Relaxed structures: Fm-3m Pt(110) on P63/mmc RhTe(10-10)

2 cells of Pt(110) on 1 of RhTe(10-10), with [001] along [1-210]; the film is strained by +2.3% and +1.8% in the plane and −2.0% along its normal. The learned potential PET-MAD placed the film on the substrate, for up to three pairs of terminations. DFT then relaxed up to 6 Å on each side of the interface, with the rest of the substrate held and the rest of the film rigid, and the same atoms of each slab alone.

The strained slab of Fm-3m Pt(110) alone (Pt18), relaxed in r2SCAN+rVV10:
18
Lattice="4.0058 0 0 0 5.6933 0 0 0 24" pbc="T T F"
Pt 3.7 2.831 6.723
Pt 3.7 5.678 6.723
Pt 1.695 1.407 7.824
Pt 1.695 4.253 7.824
Pt 3.694 2.828 9.338
Pt 3.694 5.674 9.338
Pt 1.689 1.404 10.636
Pt 1.689 4.251 10.636
Pt 3.692 2.828 12.013
Pt 3.692 5.674 12.013
Pt 1.689 1.404 13.345
Pt 1.689 4.251 13.345
Pt 3.694 2.828 14.682
Pt 3.694 5.675 14.682
Pt 1.697 1.404 16.191
Pt 1.697 4.251 16.191
Pt 3.701 2.826 17.296
Pt 3.701 5.672 17.296
